Relaxed point defects in SrAgTiTaO6 (R3)

Each is one defect in a periodic cell, named by the atoms that it adds and removes. Nearby atoms may have rearranged, and its site needn't be the most stable one. Unless it was free, the lattice is the bulk crystal's, which may come from another functional.

O in place of one Ta atom (Ag6O37Sr6Ta5Ti6, charge +2, atomic moments summing to 0.9 μB), loosely relaxed in r2SCAN:
60
Lattice="8.3213 1.6014 4.5427 5.5475 -6.4057 -4.5427 -2.7738 8.0072 -4.5427" pbc="T T T"
O 4.112 0.963 -7.767
Ta 5.564 0.003 -6.778
O 5.839 1.85 -5.884
O 1.178 4.26 -5.819
Sr 8.345 1.61 -5.655
Sr 2.72 1.618 -5.57
O 6.85 -0.749 -5.544
O 3.912 3.889 -5.406
O 4.168 -0.392 -5.256
Ti 5.696 3.115 -4.562
Ti 8.305 -1.544 -4.499
Ti 11.013 3.127 -4.404
O 4.457 2.021 -3.571
O 1.539 2.992 -3.63
O 9.759 2.215 -3.451
O 1.412 7.002 -3.478
O 5.326 -4.771 -3.401
Ag 8.351 -4.741 -3.356
O 7.083 -2.661 -3.428
O 7.058 2.542 -3.384
Ag 3.179 4.057 -3.37
Ag 8.3 4.79 -3.362
O 8.156 -0.04 -3.257
Ag 4.647 0.093 -3.299
O -0.354 4.839 -3.261
O 4.241 -1.919 -3.226
O 5.137 4.684 -3.236
O 1.874 0.076 -2.931
Ta 5.507 -3.187 -2.251
Ta 8.302 1.551 -2.192
Ta 5.514 6.433 -2.161
O 2.009 1.166 -2.095
O 2.936 3.614 -1.371
O 4.425 0.509 -1.332
Sr 0.329 3.086 -1.298
O 11.517 -1.525 -1.184
Sr 5.351 2.978 -1.185
O 5.855 -1.646 -1.083
Sr 8.311 -1.617 -1.115
O 9.801 0.727 -1.088
O 8.533 3.253 -1.149
O 6.853 5.48 -1.143
O 5.783 8.08 -1.14
O 9.743 -3.707 -0.974
Sr 2.747 -1.556 -1.031
O 6.995 0.942 -0.947
O 4.122 5.927 -0.946
O 1.669 0.865 -0.734
Ti 11.092 -0.204 -0.077
Ti 8.285 4.796 -0.071
Ti 5.542 -0.147 0.013
O 9.829 -1.058 1.035
Ag 8.108 1.53 1.101
O 7.112 3.784 1.102
O 4.289 4.146 1.148
O 7.031 -0.667 1.187
O 5.305 1.555 1.18
Ag 5.557 6.369 1.152
Ta 5.599 3.157 2.226
O 7 2.287 3.361

O in place of one Ta atom (Ag6O37Sr6Ta5Ti6, charge -2, atomic moments summing to 0.9 μB), loosely relaxed in r2SCAN:
60
Lattice="8.3213 1.6014 4.5427 5.5475 -6.4057 -4.5427 -2.7738 8.0072 -4.5427" pbc="T T T"
Ta 5.517 0.032 -6.725
O 1.241 4.003 -5.989
O 3.985 -0.511 -5.652
Sr 8.32 1.604 -5.669
O 5.731 1.699 -5.726
O 4.063 3.895 -5.636
O 6.753 -0.913 -5.538
Sr 2.753 1.724 -5.285
Ti 8.273 -1.541 -4.45
Ti 5.589 3.175 -4.485
Ti 11.031 3.13 -4.444
O 5.793 -4.589 -3.655
O 2.112 0.071 -3.563
O 8.449 0.213 -3.564
O -1.075 7.544 -3.581
O 7.207 2.636 -3.463
O 1.47 2.941 -3.53
O 4.482 2.259 -3.415
O 5.446 4.832 -3.434
Ag 8.359 4.793 -3.376
O -0.25 4.941 -3.431
O 9.885 -2.132 -3.343
O 4.286 -1.984 -3.32
Ag 11.12 0.002 -3.327
Ag 2.846 4.625 -3.196
O 1.636 7.009 -3.182
O 7.071 -2.177 -3.117
Ag 5.161 0.143 -3.11
O 10.011 2.506 -3.062
Ta 5.604 -3.206 -2.259
Ta 11.088 -3.197 -2.237
O 2.272 0.472 -2.183
Ta 8.333 1.587 -2.196
Ta 5.556 6.348 -2.194
O 0.921 0.709 -1.662
O 6.833 0.781 -1.291
Sr 0.243 3.125 -1.318
O 3.97 5.6 -1.288
O 9.63 -3.783 -1.159
Sr 5.247 3.024 -1.161
O 9.629 0.535 -1.12
O 6.785 5.415 -1.051
Sr 2.843 -1.705 -1.048
Sr 8.294 -1.626 -1.005
O 11.374 -1.595 -0.979
O 8.385 3.118 -0.957
O 12.369 -4.149 -0.911
O 5.578 -1.721 -0.912
O 5.54 7.871 -0.866
O 4.175 0.687 -0.769
O 2.778 3.216 -0.745
Ti 11.121 -0.084 0.038
Ti 5.529 -0.136 0.122
Ti 8.296 4.745 0.056
Ag 2.572 1.492 0.467
Ag 8.074 1.558 1.005
O 7.156 -0.594 1.154
O 5.562 1.632 1.214
O 9.895 -0.958 1.293
O 7.098 3.953 1.3

O in place of one Ta atom (Ag6O37Sr6Ta5Ti6, charge -4, atomic moments summing to 0.9 μB), loosely relaxed in r2SCAN:
60
Lattice="8.3213 1.6014 4.5427 5.5475 -6.4057 -4.5427 -2.7738 8.0072 -4.5427" pbc="T T T"
Ti 2.784 1.635 -9.042
O 3.998 1.024 -7.588
Ta 5.496 0.092 -6.83
O 4.05 3.705 -5.752
O 1.201 4.203 -5.797
Sr 8.314 1.535 -5.651
O 5.868 1.692 -5.723
O 4.235 -0.635 -5.481
Sr 2.812 1.569 -5.169
Ti 2.837 -1.596 -4.531
Ti 0.014 3.219 -4.527
Ti 5.557 3.233 -4.515
O 5.322 -4.704 -3.591
O 9.771 2.18 -3.558
O 2.347 -0.217 -3.496
O 4.467 2.224 -3.492
O 1.421 2.904 -3.472
O 5.186 4.847 -3.456
O -0.359 4.903 -3.452
O 1.346 7.122 -3.542
Ag 8.375 -4.634 -3.421
O 7.921 0.091 -3.369
Ag 8.361 4.803 -3.402
O 7.02 -2.462 -3.324
O 4.298 -2.127 -3.324
O 9.824 -2.077 -3.295
Ag 5.437 0.107 -3.34
O 7.081 2.726 -3.315
Ag 2.871 4.565 -3.241
Ta 8.405 1.644 -2.269
Ta 5.566 -3.218 -2.229
Ta 11.142 -3.187 -2.229
Ta 5.617 6.407 -2.222
O 0.763 0.997 -1.534
O 9.812 0.552 -1.356
Sr 2.93 -1.418 -1.301
O 4.544 0.541 -1.319
Sr 5.319 2.99 -1.234
Sr 0.23 3.338 -1.194
O 6.778 5.255 -1.201
O 1.387 5.56 -1.228
O 12.253 -4.33 -1.129
O 9.574 -3.718 -1.143
O 11.512 -1.655 -1.104
Sr 8.328 -1.535 -1.128
O 8.692 3.211 -1.112
O 5.94 7.976 -1.088
O 4.117 5.837 -1.015
O 5.832 -1.742 -0.945
O 7.128 0.979 -0.874
O 2.908 3.326 -0.927
O 1.807 0.646 -0.596
Ti 5.563 -0.007 0.042
Ti 2.822 4.827 0.014
O 9.817 -1.129 1.038
O 5.249 1.627 1.101
Ag 8.352 1.617 1.095
O 7.085 3.75 1.105
Ag 5.589 6.408 1.133
O 7.019 -0.57 1.307

Ag in place of one O atom (Ag7O35Sr6Ta6Ti6, charge +1), loosely relaxed in r2SCAN:
60
Lattice="8.3213 1.6014 4.5427 5.5475 -6.4057 -4.5427 -2.7738 8.0072 -4.5427" pbc="T T T"
O 4.148 0.872 -7.849
Ta 5.597 -0.019 -6.755
O 5.809 1.655 -5.713
O 4.124 3.83 -5.688
Sr 2.77 1.58 -5.606
Sr 8.356 1.557 -5.605
O 1.391 4.172 -5.5
O 4.22 -0.612 -5.447
Ti 5.577 3.221 -4.569
Ti 8.405 -1.598 -4.457
Ti 0.083 3.207 -4.456
Ti 2.785 -1.483 -4.44
O 6.952 -2.586 -3.493
O 9.735 2.242 -3.475
O 1.462 6.942 -3.511
O 5.179 -4.816 -3.4
Ag 5.597 0.024 -3.386
O 8.07 -0.017 -3.369
Ag 11.115 0.018 -3.365
O 2.422 0.058 -3.414
O 4.238 2.221 -3.444
O 5.307 4.804 -3.372
Ag 7.662 -4.917 -3.264
O 6.978 2.546 -3.325
O 1.448 2.608 -3.275
Ag 2.826 4.74 -3.314
O -0.282 4.766 -3.314
Ag 8.285 4.782 -3.341
O 4.144 -2.165 -3.193
O 9.754 -2.141 -3.209
Ta 5.49 -3.225 -2.287
Ta 2.859 1.591 -2.199
Ta 8.331 1.591 -2.232
Ta 5.599 6.395 -2.244
Ta 11.229 -3.038 -2.084
Sr 5.722 3.328 -1.26
O 5.914 -1.65 -1.173
O 4.145 0.507 -1.236
O 9.772 0.679 -1.22
O 1.446 5.465 -1.193
O 6.988 5.523 -1.184
Sr 8.411 -1.595 -1.114
O 8.515 3.223 -1.079
Sr 0.135 3.252 -1.109
O 5.735 8.025 -1.116
Sr 2.734 -1.635 -1.049
O 11.395 -1.503 -1.007
O 1.358 0.933 -1
O 6.949 0.894 -1.002
O 3.084 3.168 -1.042
O 4.194 5.717 -0.993
O 9.731 -3.794 -0.945
Ti 5.667 -0.261 -0.028
Ti 5.542 9.542 0.007
Ag 4.542 1.766 0.81
O 9.733 -0.915 1.069
Ag 8.218 1.616 1.135
O 6.993 3.866 1.122
O 6.944 -0.633 1.274
O 6.923 2.201 3.324

Ag in place of one O atom (Ag7O35Sr6Ta6Ti6, charge +3), loosely relaxed in r2SCAN:
60
Lattice="8.3213 1.6014 4.5427 5.5475 -6.4057 -4.5427 -2.7738 8.0072 -4.5427" pbc="T T T"
O 4.233 0.929 -7.929
Ta 5.568 -0.01 -6.793
Sr 5.673 -3.071 -5.631
O 4.136 -0.674 -5.591
Sr 2.783 1.55 -5.619
O 5.709 1.597 -5.642
O 4.074 3.82 -5.636
Sr 8.323 1.481 -5.532
O 1.329 4.239 -5.536
Ti 8.371 -1.591 -4.483
Ti 5.513 3.133 -4.537
Ti 0.042 3.227 -4.526
Ti 2.792 -1.471 -4.416
O 5.438 4.83 -3.478
Ag 7.391 -4.863 -3.424
O 5.06 -4.794 -3.425
O 7.05 -2.597 -3.401
Ag 5.595 0.019 -3.404
Ag 11.126 0.021 -3.38
O 9.816 2.181 -3.426
O 1.547 2.611 -3.352
O 7.07 2.598 -3.386
Ag 8.224 4.757 -3.352
O 1.538 7.026 -3.416
O 9.92 -2.187 -3.339
O 4.28 -2.102 -3.27
O 2.659 0.029 -3.29
O 8.136 -0.035 -3.311
O 4.336 2.224 -3.345
O -0.216 4.754 -3.325
Ag 2.829 4.805 -3.339
Ta 5.452 -3.258 -2.284
Ta 5.594 6.382 -2.273
Ta 8.336 1.611 -2.209
Ta 2.776 1.674 -2.191
Ta 11.272 -2.968 -2.105
O 9.732 -4.02 -1.366
Sr 8.414 -1.675 -1.17
O 5.875 -1.621 -1.157
Sr 5.605 3.268 -1.202
Sr 2.745 -1.563 -1.069
O 9.715 0.693 -1.082
O 1.297 0.942 -1.112
O 8.552 3.246 -1.105
O 2.963 3.254 -1.074
O 1.399 5.514 -1.096
O 6.923 5.474 -1.119
O 4.146 5.702 -1.101
O 5.746 7.987 -1.097
O 6.888 0.987 -1.012
O 11.397 -1.592 -0.916
O 4.197 0.832 -0.858
Ti 5.71 -0.237 -0.094
Ti 5.457 9.498 -0.054
Ag 8.355 1.599 1.149
O 7.092 3.761 1.133
O 9.836 -0.909 1.161
O 7.025 -0.544 1.217
Ag 4.29 1.546 1.188
O 6.864 2.099 3.285

Ag in place of one O atom (Ag7O35Sr6Ta6Ti6, charge +2, atomic moments summing to 0.7 μB), loosely relaxed in r2SCAN:
60
Lattice="8.3213 1.6014 4.5427 5.5475 -6.4057 -4.5427 -2.7738 8.0072 -4.5427" pbc="T T T"
O 4.135 0.855 -7.849
Ta 5.578 -0.015 -6.758
O 5.779 1.646 -5.694
O 4.125 3.833 -5.687
Sr 8.338 1.542 -5.594
Sr 2.769 1.575 -5.594
O 1.394 4.168 -5.492
O 4.227 -0.622 -5.447
Ti 5.559 3.2 -4.566
Ti 8.382 -1.591 -4.479
Ti 0.063 3.209 -4.47
Ti 2.78 -1.472 -4.424
O 6.956 -2.581 -3.476
O 9.737 2.23 -3.487
O 1.452 7.051 -3.474
O 5.149 -4.809 -3.414
O 2.46 0.041 -3.368
Ag 5.596 0.034 -3.382
Ag 11.116 0.013 -3.388
O 4.247 2.224 -3.434
O 5.324 4.81 -3.392
O 8.101 -0.048 -3.34
O 6.988 2.534 -3.334
O 1.451 2.586 -3.28
O -0.253 4.768 -3.318
Ag 2.822 4.761 -3.324
Ag 8.27 4.762 -3.338
Ag 7.596 -4.942 -3.246
O 9.776 -2.26 -3.246
O 4.158 -2.148 -3.183
Ta 5.471 -3.242 -2.295
Ta 5.597 6.405 -2.257
Ta 2.834 1.618 -2.197
Ta 8.341 1.596 -2.226
Ta 11.239 -3.01 -2.058
Sr 5.708 3.338 -1.279
O 4.183 0.588 -1.168
O 9.786 0.684 -1.208
O 1.463 5.481 -1.193
O 6.992 5.524 -1.191
O 5.899 -1.669 -1.127
Sr 8.402 -1.625 -1.133
O 3.057 3.199 -1.061
O 8.524 3.222 -1.093
Sr 0.153 3.266 -1.103
O 5.763 8.028 -1.128
O 9.747 -3.845 -1.013
Sr 2.747 -1.614 -1.045
O 11.439 -1.512 -0.997
O 1.378 0.94 -0.98
O 6.943 0.916 -0.983
O 4.211 5.721 -0.979
Ti 5.673 -0.259 -0.061
Ti 5.525 9.526 -0.008
Ag 4.465 1.798 0.802
O 9.744 -0.925 1.052
Ag 8.238 1.615 1.135
O 6.986 3.843 1.098
O 6.942 -0.605 1.281
O 6.931 2.169 3.285

Ag in place of one O atom (Ag7O35Sr6Ta6Ti6, charge +4, atomic moments summing to 0.9 μB), loosely relaxed in r2SCAN:
60
Lattice="8.3213 1.6014 4.5427 5.5475 -6.4057 -4.5427 -2.7738 8.0072 -4.5427" pbc="T T T"
O 4.21 1.009 -7.856
Ta 5.596 -0.03 -6.764
O 4.137 3.753 -5.785
Sr 8.338 1.497 -5.552
Sr 2.766 1.554 -5.605
O 5.758 1.579 -5.624
O 4.141 -0.652 -5.545
O 1.371 4.231 -5.466
Ti 5.558 3.105 -4.534
Ti 0.011 3.218 -4.528
Ti 2.783 -1.457 -4.418
O 9.797 2.162 -3.452
O 5.378 4.828 -3.496
Ag 7.359 -4.867 -3.375
O 5.003 -4.792 -3.411
O 7.036 -2.681 -3.445
Ag 5.618 -0.012 -3.4
Ag 11.147 0.058 -3.373
O 4.312 2.218 -3.389
O 7.055 2.605 -3.39
Ag 2.835 4.791 -3.373
Ag 8.201 4.762 -3.358
O 1.51 7.027 -3.434
O 9.91 -2.177 -3.333
O 8.105 -0.051 -3.314
O 1.5 2.584 -3.296
O -0.271 4.774 -3.327
O 4.248 -2.082 -3.235
O 2.583 0.022 -3.249
Ta 5.398 -3.257 -2.283
Ta 5.597 6.396 -2.297
Ta 8.332 1.591 -2.198
Ta 2.804 1.688 -2.199
Ta 11.273 -2.956 -2.106
O 9.769 -4.041 -1.384
Sr 8.418 -1.694 -1.183
Sr 5.627 3.271 -1.211
O 5.91 -1.66 -1.141
O 9.721 0.706 -1.098
Sr 0.128 3.314 -1.097
O 3.02 3.268 -1.089
O 8.54 3.253 -1.123
O 1.407 5.493 -1.114
O 6.937 5.486 -1.144
O 4.159 5.723 -1.083
O 5.768 8.013 -1.107
Sr 2.736 -1.547 -1.045
O 6.9 0.971 -1.012
O 11.396 -1.569 -0.931
O 4.232 0.824 -0.892
O 1.381 0.996 -0.938
Ti 5.709 -0.253 -0.101
Ti 2.877 4.825 0.036
Ti 5.43 9.496 -0.034
O 9.817 -0.928 1.126
Ag 4.285 1.568 1.14
O 7.065 3.76 1.095
O 7.004 -0.528 1.238
Ag 8.355 1.609 1.176
O 6.917 2.14 3.266

Ag in place of one Ti atom (Ag7O36Sr6Ta6Ti5, charge -3), loosely relaxed in r2SCAN:
60
Lattice="8.3213 1.6014 4.5427 5.5475 -6.4057 -4.5427 -2.7738 8.0072 -4.5427" pbc="T T T"
Ag 2.794 1.615 -8.947
Ta 5.579 -0.026 -6.735
O 4.027 -0.606 -5.661
Sr 2.788 1.586 -5.75
O 4.018 3.777 -5.654
O 6.861 -1.063 -5.618
Sr 8.395 1.572 -5.568
O 1.212 4.347 -5.551
Sr 5.512 -3.236 -5.546
O 5.886 1.552 -5.527
Ti 5.563 3.188 -4.555
Ti 8.318 -1.599 -4.477
Ti 0.034 3.226 -4.529
O 1.615 2.679 -3.54
O 7.049 -2.677 -3.392
O 4.275 -2.05 -3.352
O 9.794 -2.148 -3.416
O 2.539 0 -3.412
O 4.349 2.185 -3.432
O 7.086 2.658 -3.353
O 5.276 4.749 -3.43
Ag 8.268 4.741 -3.438
Ag 2.814 4.819 -3.367
O 4.977 -4.607 -3.254
O 7.944 -0.087 -3.315
Ag 5.525 0.013 -3.341
O 9.801 1.787 -3.29
O -0.274 4.778 -3.347
O 1.637 6.937 -3.318
O -0.924 7.575 -3.262
Ta 2.783 1.647 -2.279
Ta 5.51 -3.167 -2.202
Ta 11.093 -3.179 -2.249
Ta 8.307 1.598 -2.195
Ta 5.575 6.369 -2.24
O 1.26 1.164 -1.345
O 12.148 -4.249 -1.181
O 9.498 -3.781 -1.169
O 11.309 -1.545 -1.162
O 5.932 7.844 -1.193
Sr 8.292 -1.589 -1.08
O 5.768 -1.533 -1.077
O 4.058 0.626 -1.118
O 3.036 3.237 -1.134
Sr 5.53 3.174 -1.119
O 8.595 3.219 -1.109
O 6.849 5.285 -1.145
O 4.049 5.774 -1.104
Sr 2.762 -1.499 -1.035
O 6.789 0.983 -1.046
O 9.516 0.583 -0.949
Ti 5.54 0.024 0.081
Ti 11.057 0.014 0.065
O 9.883 -1.13 1.097
O 5.222 1.638 1.085
Ag 2.737 1.667 1.089
Ag 5.625 6.365 1.132
O 7.094 -0.56 1.165
O 7.085 3.789 1.15
Ag 8.316 1.604 1.301

Ag in place of one Ti atom (Ag7O36Sr6Ta6Ti5, charge -2, atomic moments summing to 1 μB), loosely relaxed in r2SCAN:
60
Lattice="8.3213 1.6014 4.5427 5.5475 -6.4057 -4.5427 -2.7738 8.0072 -4.5427" pbc="T T T"
Ag 2.794 1.617 -9.022
Ta 5.573 -0.009 -6.747
O 4.006 -0.612 -5.711
Sr 2.774 1.583 -5.717
O 1.172 4.307 -5.661
Sr 5.491 -3.201 -5.594
O 5.794 1.605 -5.618
Sr 8.37 1.637 -5.582
O 6.805 -1.001 -5.544
O 4 3.848 -5.545
Ti 8.311 -1.587 -4.472
Ti 0.084 3.212 -4.494
Ti 5.538 3.215 -4.547
O 1.665 2.647 -3.64
O 4.333 -2.21 -3.479
Ag 8.312 -4.784 -3.415
O 7.092 -2.716 -3.372
O 2.708 -0.043 -3.37
Ag 5.516 -0.003 -3.351
O 4.393 2.183 -3.383
O 7.12 2.61 -3.438
Ag 2.812 4.819 -3.362
O 5.359 4.758 -3.355
Ag 8.316 4.785 -3.385
O -0.995 7.462 -3.422
O 8 -0.135 -3.26
O -0.178 4.735 -3.307
O 1.637 6.928 -3.3
O 5.212 -4.819 -3.179
O 9.829 1.785 -3.233
Ta 5.513 -3.181 -2.234
Ta 11.091 -3.179 -2.242
Ta 2.82 1.643 -2.243
Ta 8.284 1.602 -2.209
Ta 5.576 6.378 -2.204
O 1.186 1.177 -1.506
O 5.774 8.011 -1.263
O 9.483 -3.793 -1.193
O 11.2 -1.497 -1.216
O 2.984 3.278 -1.188
Sr 8.293 -1.596 -1.07
Sr 2.738 -1.534 -1.076
O 5.703 -1.544 -1.14
O 6.718 0.981 -1.106
Sr 5.545 3.207 -1.095
O 8.493 3.253 -1.15
O 4.005 5.82 -1.117
O 12.145 -4.094 -0.97
O 3.981 0.67 -0.989
O 6.785 5.417 -1.021
O 9.465 0.652 -0.846
Ti 11.038 0.027 0.05
Ti 5.571 -0.01 0.095
O 4.293 4.177 1.043
O 7.108 -0.632 1.063
O 9.922 -1.094 1.185
O 5.346 1.56 1.208
Ag 8.308 1.606 1.242
O 7.112 3.778 1.197
Ag 5.629 6.359 1.156

Ag in place of one Ta atom (Ag7O36Sr6Ta5Ti6, charge -4), loosely relaxed in r2SCAN:
60
Lattice="8.3213 1.6014 4.5427 5.5475 -6.4057 -4.5427 -2.7738 8.0072 -4.5427" pbc="T T T"
Ti 2.771 1.626 -9.035
O 4.281 1.061 -7.898
Ta 5.549 0.027 -6.806
O 5.838 1.706 -5.802
O 1.093 4.332 -5.762
O 6.778 -0.95 -5.603
O 4.049 -0.541 -5.611
Sr 8.317 1.593 -5.632
O 3.983 3.794 -5.603
Sr 2.787 1.606 -5.514
Ti 2.817 -1.597 -4.546
Ti 8.346 -1.581 -4.505
Ti -0.016 3.236 -4.544
Ti 5.54 3.204 -4.534
O 2.278 -0.277 -3.467
O 4.601 2.057 -3.53
O 1.445 2.977 -3.542
O 4.328 -2.122 -3.401
Ag 11.096 -0.001 -3.382
O 7.147 2.682 -3.391
O 5.208 4.76 -3.361
Ag 8.32 4.781 -3.385
O -0.384 4.857 -3.391
O 1.557 6.917 -3.37
O 5.237 -4.845 -3.283
O 7.035 -2.598 -3.298
O 9.846 -2.094 -3.294
Ag 5.522 -0.023 -3.319
O 7.949 0.028 -3.34
O 9.861 2.109 -3.348
Ag 2.814 4.787 -3.292
Ag 2.75 1.618 -2.39
Ta 5.512 -3.197 -2.224
Ta 11.117 -3.188 -2.222
Ta 8.351 1.603 -2.233
Ta 5.587 6.386 -2.227
Sr 2.767 -1.387 -1.181
O 9.644 0.481 -1.218
Sr 5.397 3.049 -1.212
Sr 0.162 3.187 -1.19
O 9.585 -3.735 -1.103
Sr 8.299 -1.605 -1.098
O 11.464 -1.648 -1.076
O 8.606 3.205 -1.08
O 6.682 5.263 -1.079
O 3.995 5.838 -1.064
O 5.808 7.953 -1.063
O 12.306 -4.265 -1.032
O 5.795 -1.63 -1.038
O 4.229 0.577 -0.98
O 1.097 0.94 -0.991
O 6.914 1 -0.989
O 2.961 3.318 -0.886
Ti 5.557 -0.005 0.05
Ag 2.773 1.625 0.978
O 9.843 -1.179 1.139
O 7.09 -0.586 1.227
O 5.315 1.581 1.236
Ag 8.317 1.634 1.222
O 7.112 3.748 1.194

Ag in place of one Ta atom (Ag7O36Sr6Ta5Ti6, charge -3, atomic moments summing to 1 μB), loosely relaxed in r2SCAN:
60
Lattice="8.3213 1.6014 4.5427 5.5475 -6.4057 -4.5427 -2.7738 8.0072 -4.5427" pbc="T T T"
O 4.287 1.066 -7.911
Ta 5.547 0.019 -6.802
O 5.796 1.671 -5.726
O 1.145 4.264 -5.747
O 6.783 -0.961 -5.607
O 4.047 -0.568 -5.623
Sr 8.313 1.612 -5.635
O 4.005 3.792 -5.611
Sr 2.78 1.602 -5.544
Ti 5.565 -6.375 -4.526
Ti 2.809 -1.595 -4.534
Ti 8.344 -1.574 -4.515
Ti 0.002 3.217 -4.531
Ti 5.525 3.197 -4.516
O 2.291 -0.242 -3.478
O 4.428 2.083 -3.478
O 1.458 2.888 -3.493
O 5.286 -4.814 -3.351
O 4.319 -2.123 -3.382
O 7.963 0.042 -3.36
Ag 11.101 0.016 -3.386
O 9.843 2.173 -3.382
O 7.077 2.66 -3.368
O -0.346 4.847 -3.396
Ag 8.327 4.772 -3.383
O 7.05 -2.581 -3.298
O 9.84 -2.092 -3.284
Ag 5.523 0.007 -3.339
Ag 2.789 4.782 -3.305
O 5.212 4.753 -3.348
O 1.551 6.948 -3.348
Ag 2.767 1.592 -2.301
Ta 5.533 -3.194 -2.234
Ta 11.104 -3.181 -2.226
Ta 8.352 1.597 -2.239
Ta 5.579 6.389 -2.229
Sr 2.781 -1.466 -1.176
O 9.652 0.505 -1.232
Sr 5.451 3.09 -1.166
Sr 0.12 3.191 -1.168
O 12.344 -4.238 -1.058
O 9.576 -3.777 -1.083
Sr 8.3 -1.602 -1.095
O 11.432 -1.65 -1.068
O 1.172 0.948 -1.071
O 8.582 3.205 -1.087
O 6.722 5.309 -1.076
O 4.007 5.848 -1.061
O 5.807 7.972 -1.072
O 5.784 -1.64 -1.026
O 4.215 0.549 -1.016
O 6.91 0.99 -1.004
O 2.996 3.324 -0.895
Ti 5.556 -0.005 0.045
Ag 2.783 1.632 1.025
O 9.839 -1.164 1.134
O 7.086 -0.585 1.212
O 5.3 1.586 1.223
Ag 8.304 1.621 1.191
O 7.087 3.756 1.179

Sr in place of one Ti atom (Ag6O36Sr7Ta6Ti5, charge -2), loosely relaxed in r2SCAN:
60
Lattice="8.3213 1.6014 4.5427 5.5475 -6.4057 -4.5427 -2.7738 8.0072 -4.5427" pbc="T T T"
Sr 2.761 1.59 -8.991
Ta 5.558 -0.018 -6.736
O 4.022 -0.634 -5.692
O 4.001 3.766 -5.67
Sr 5.501 -3.089 -5.581
O 6.902 -0.985 -5.63
Sr 8.256 1.475 -5.581
O 1.23 4.287 -5.583
O 5.786 1.548 -5.518
Sr 2.791 1.559 -5.546
Ti 8.326 -1.606 -4.462
Ti 0.061 3.206 -4.52
Ti 5.554 3.217 -4.549
O 1.615 2.676 -3.552
Ag 8.323 -4.711 -3.417
O 7.054 -2.666 -3.402
O 9.793 -2.144 -3.401
O 2.526 0.014 -3.391
O 4.316 2.221 -3.412
O 7.082 2.637 -3.37
Ag 8.242 4.718 -3.416
O -0.243 4.778 -3.352
Ag 2.807 4.821 -3.355
O 5.272 4.763 -3.428
O 4.944 -4.53 -3.347
O 4.272 -2.01 -3.341
O 7.93 -0.099 -3.297
Ag 5.513 0.034 -3.329
O 9.815 1.717 -3.282
O 1.657 6.952 -3.293
O -0.853 7.581 -3.343
Ta 11.088 -3.184 -2.257
Ta 5.53 -3.166 -2.209
Ta 2.798 1.647 -2.228
Ta 8.299 1.573 -2.192
Ta 5.587 6.354 -2.214
O 1.214 1.298 -1.328
O 6.068 7.916 -1.343
O 12.054 -4.378 -1.224
O 9.464 -3.794 -1.183
Sr 8.288 -1.585 -1.064
O 11.321 -1.584 -1.146
O 5.732 -1.545 -1.076
O 4.038 0.636 -1.108
O 6.793 0.964 -1.051
Sr 5.548 3.166 -1.114
O 8.584 3.211 -1.122
O 3.053 3.284 -1.141
O 6.843 5.295 -1.128
Sr 2.896 -1.553 -1.044
O 4.1 5.825 -1.049
O 9.514 0.589 -0.932
Ti 5.567 0.018 0.123
Ti 11.035 -0.018 0.098
O 5.207 1.659 1.032
O 9.895 -1.179 1.052
O 7.09 -0.572 1.167
Ag 8.322 1.61 1.227
O 7.092 3.777 1.175
Ag 5.651 6.312 1.165

Sr in place of one Ti atom (Ag6O36Sr7Ta6Ti5, charge -1, atomic moments summing to 0.9 μB), loosely relaxed in r2SCAN:
60
Lattice="8.3213 1.6014 4.5427 5.5475 -6.4057 -4.5427 -2.7738 8.0072 -4.5427" pbc="T T T"
Sr 2.809 1.629 -8.887
Ta 5.582 -0.005 -6.733
O 4.016 -0.62 -5.738
O 3.979 3.696 -5.736
Sr 5.507 -3.105 -5.631
Sr 8.318 1.511 -5.585
O 1.236 4.265 -5.627
Sr 2.76 1.523 -5.466
O 5.809 1.53 -5.504
Ti 5.518 3.228 -4.582
Ti 8.311 -1.589 -4.461
Ti 0.072 3.228 -4.501
O 4.846 -4.389 -3.48
O 1.592 2.699 -3.528
O 5.251 4.778 -3.48
O 7.064 -2.675 -3.389
O 9.803 -2.156 -3.412
O 2.542 0.014 -3.4
O 4.283 2.217 -3.413
O 7.056 2.672 -3.352
Ag 8.314 4.545 -3.43
O -0.253 4.795 -3.39
O -0.734 7.59 -3.412
O 4.318 -1.916 -3.349
O 7.921 -0.107 -3.297
Ag 5.517 0.072 -3.33
O 9.763 1.723 -3.324
Ag 2.813 4.801 -3.341
O 1.729 6.921 -3.26
Ta 11.087 -3.173 -2.261
Ta 5.534 -3.146 -2.214
Ta 2.812 1.634 -2.197
Ta 8.294 1.564 -2.155
Ta 5.601 6.343 -2.221
O 1.149 1.201 -1.439
O 5.956 7.906 -1.28
O 9.44 -3.803 -1.202
O 11.287 -1.548 -1.157
O 6.853 5.291 -1.163
O 12.029 -4.261 -1.063
Sr 2.846 -1.582 -1.075
O 5.746 -1.564 -1.075
Sr 8.309 -1.578 -1.067
O 4.018 0.624 -1.066
O 6.752 0.96 -1.092
O 3.007 3.23 -1.099
Sr 5.539 3.174 -1.095
O 8.569 3.217 -1.131
O 1.352 5.39 -1.092
O 4.089 5.774 -1.09
O 9.505 0.615 -0.917
Ti 5.585 -0.011 0.137
Ti 11.052 -0.029 0.092
O 9.95 -1.171 1.107
O 7.15 -0.545 1.12
O 5.281 1.625 1.103
Ag 2.814 1.714 1.118
Ag 5.624 6.336 1.144
O 7.09 3.783 1.182
Ag 8.332 1.61 1.368
